Relaxed structures: AlAs0.5625Sb0.4375/In0.375Al0.625As on In0.375Al0.625As(110)

Each layer is strained to the substrate's lattice, and an alloy is one quasirandom cell.

Bulk AlAs0.5625Sb0.4375, strained in its (110) plane (16 Al, 9 As and 7 Sb atoms), relaxed in r2SCAN+rVV10:
32
Lattice="8.235 0 0 0 11.646 0 0 0 8.3772" pbc="T T T"
Al 4.01 0.097 1.073
As 2.074 4.328 1.093
As 6.159 4.338 1.109
Al 0.008 5.693 1.145
As 2.086 10.215 1.122
Sb 6.16 10.212 1.105
Al 0.117 0.01 1.166
Al 4.109 5.715 1.162
Al 6.17 2.823 3.036
Al 2.075 8.653 3.036
As 0.036 1.524 3.094
As 4.085 1.508 3.108
Al 2.07 2.925 3.129
As 0.04 7.21 3.1
As 4.08 7.214 3.099
Al 6.164 8.536 3.13
Al 0.003 0.128 5.105
Al 0.123 5.798 5.127
Al 4.001 5.821 5.112
Al 4.107 0.21 5.222
As 2.078 4.317 5.183
Sb 6.165 4.332 5.199
Sb 2.078 10.204 5.189
Sb 6.152 10.212 5.166
Al 2.145 3.043 7.335
Al 6.18 8.746 7.325
Sb 0.024 1.497 7.362
As 4.073 1.508 7.372
Sb 0.043 7.206 7.359
Sb 4.078 7.209 7.359
Al 6.07 2.946 7.457
Al 2.059 8.864 7.46

Bulk In0.375Al0.625As, strained in its (110) plane (In0.375Al0.625As), relaxed in r2SCAN+rVV10:
{"group": "Pm", "cell": {"a": 8.235, "b": 8.219, "c": 11.646, "beta": 90.0}, "sites": [["Al", "1a", 0.5037, 0, 0.9956], ["Al", "1a", 0.5042, 0, 0.5043], ["Al", "1a", 0.9965, 0, 0.9961], ["Al", "1b", 0.5036, 0.5, 0.9952], ["Al", "2c", 0.2542, 0.2462, 0.7547], ["Al", "2c", 0.7459, 0.2463, 0.2454], ["Al", "2c", 0.7466, 0.2462, 0.754], ["As", "1a", 0.2503, 0, 0.8791], ["As", "1a", 0.2624, 0, 0.3851], ["As", "1a", 0.7359, 0, 0.3695], ["As", "1a", 0.7501, 0, 0.8751], ["As", "1b", 0.2495, 0.5, 0.3752], ["As", "1b", 0.2631, 0.5, 0.8698], ["As", "1b", 0.7366, 0.5, 0.8656], ["As", "1b", 0.7494, 0.5, 0.3597], ["As", "2c", 0.5018, 0.2367, 0.6329], ["As", "2c", 0.5123, 0.2499, 0.1132], ["As", "2c", 0.9882, 0.2367, 0.1228], ["As", "2c", 0.9991, 0.25, 0.6426], ["In", "1a", 0.9945, 0, 0.5043], ["In", "1b", 0.5051, 0.5, 0.5045], ["In", "1b", 0.9941, 0.5, 0.5044], ["In", "1b", 0.9965, 0.5, 0.9955], ["In", "2c", 0.2542, 0.2455, 0.245]]}

A superlattice of the two layers (52 Al, 50 As, 12 In and 14 Sb atoms), relaxed in r2SCAN:
128
Lattice="8.235 0 0 0 11.646 0 0 0 33.1932" pbc="T T T"
Al 0.091 0.046 1.038
As 6.178 4.386 0.96
Al 4.13 5.818 1.014
As 2.063 10.203 0.999
Al 4.03 0.039 1.09
Al 8.223 5.829 1.067
Sb 6.176 10.177 1.063
As 2.058 4.475 1.151
Al 6.174 2.885 2.928
As 0.041 1.565 2.978
As 4.083 1.557 3.047
As 4.083 7.25 3.015
Al 2.066 8.695 2.964
Al 2.066 2.99 3.107
As 0.035 7.249 3.083
Al 6.169 8.563 3.121
Al 0.006 0.179 5.002
Al 4.003 5.853 5.028
Sb 6.164 4.359 5.123
Al 0.126 5.82 5.083
Sb 2.083 10.254 5.115
Sb 6.151 10.272 5.125
Al 4.108 0.27 5.168
As 2.083 4.349 5.166
Sb 0.025 1.526 7.277
As 4.077 1.543 7.327
Al 2.147 3.071 7.3
Sb 0.043 7.254 7.296
Sb 4.082 7.255 7.271
Al 6.182 8.797 7.283
Al 6.074 2.977 7.393
Al 2.062 8.91 7.393
Al 4.015 0.13 9.401
As 2.075 4.376 9.409
As 6.161 4.375 9.422
Al 0.006 5.735 9.449
Al 4.114 5.758 9.449
As 2.088 10.249 9.444
Al 0.117 0.044 9.461
Sb 6.162 10.241 9.459
As 0.039 1.569 11.378
As 4.085 1.555 11.425
Al 6.171 2.868 11.363
Al 2.072 2.971 11.436
As 0.04 7.236 11.407
As 4.081 7.244 11.394
Al 2.075 8.684 11.365
Al 6.166 8.561 11.489
Al 0.004 0.15 13.365
Al 0.116 5.828 13.43
Al 4.009 5.846 13.397
Al 4.115 0.234 13.52
As 2.082 4.349 13.496
Sb 2.081 10.238 13.521
Sb 6.156 10.249 13.525
Sb 6.162 4.355 13.555
Sb 0.013 1.525 15.602
Al 2.175 3.001 15.601
Sb 0.016 7.341 15.585
Sb 4.106 7.299 15.593
As 4.095 1.454 15.705
Al 6.054 2.927 15.805
Al 2.08 8.905 15.816
Al 6.16 8.874 15.761
As 2.081 4.241 17.693
Al 4.125 0.006 17.783
In 8.211 5.749 17.835
As 6.048 10.127 17.846
As 6.153 4.147 17.933
In 4.138 5.796 17.919
As 2.181 10.16 17.912
In 8.22 11.585 17.881
As 8.229 7.444 19.841
As 4.222 1.278 19.9
In 2.095 2.797 19.856
Al 2.093 8.755 19.946
Al 6.144 8.758 19.899
Al 6.137 2.809 19.983
As 4.128 7.346 20.029
As 8.135 1.4 20.051
As 2.155 4.449 21.877
In 8.188 5.853 21.928
As 6.179 10.141 21.943
Al 4.146 11.541 21.946
As 6.059 4.281 21.977
Al 4.145 5.842 21.966
As 2.055 10.193 21.971
Al 8.205 11.557 21.978
As 8.137 1.394 23.917
In 2.09 2.828 23.921
As 4.125 7.324 23.92
As 4.214 1.284 23.992
Al 6.142 2.822 23.984
As 8.228 7.435 24.008
Al 2.089 8.745 23.989
Al 6.147 8.732 23.965
As 2.054 4.315 26.047
As 6.064 10.045 26.038
As 6.17 4.148 26.067
In 4.153 5.831 26.087
In 8.189 5.83 26.074
As 2.165 10.093 26.064
Al 4.144 11.553 26.051
In 8.206 11.557 26.082
As 4.222 1.262 28.119
In 2.094 2.795 28.147
Al 6.14 2.81 28.141
As 8.225 7.45 28.131
Al 2.092 8.754 28.146
Al 6.146 8.753 28.121
As 4.132 7.338 28.246
As 8.132 1.38 28.257
As 6.062 4.271 30.14
As 2.16 4.441 30.157
Al 4.143 5.835 30.192
In 8.196 5.829 30.184
As 6.178 10.138 30.152
As 2.059 10.192 30.173
Al 4.146 11.56 30.193
Al 8.206 11.566 30.219
Al 6.164 8.658 32.119
As 4.202 1.36 32.208
As 8.15 1.399 32.189
In 2.074 2.894 32.241
Al 6.157 2.871 32.182
As 4.107 7.269 32.198
Al 2.075 8.741 32.186
As 0.014 7.347 32.319
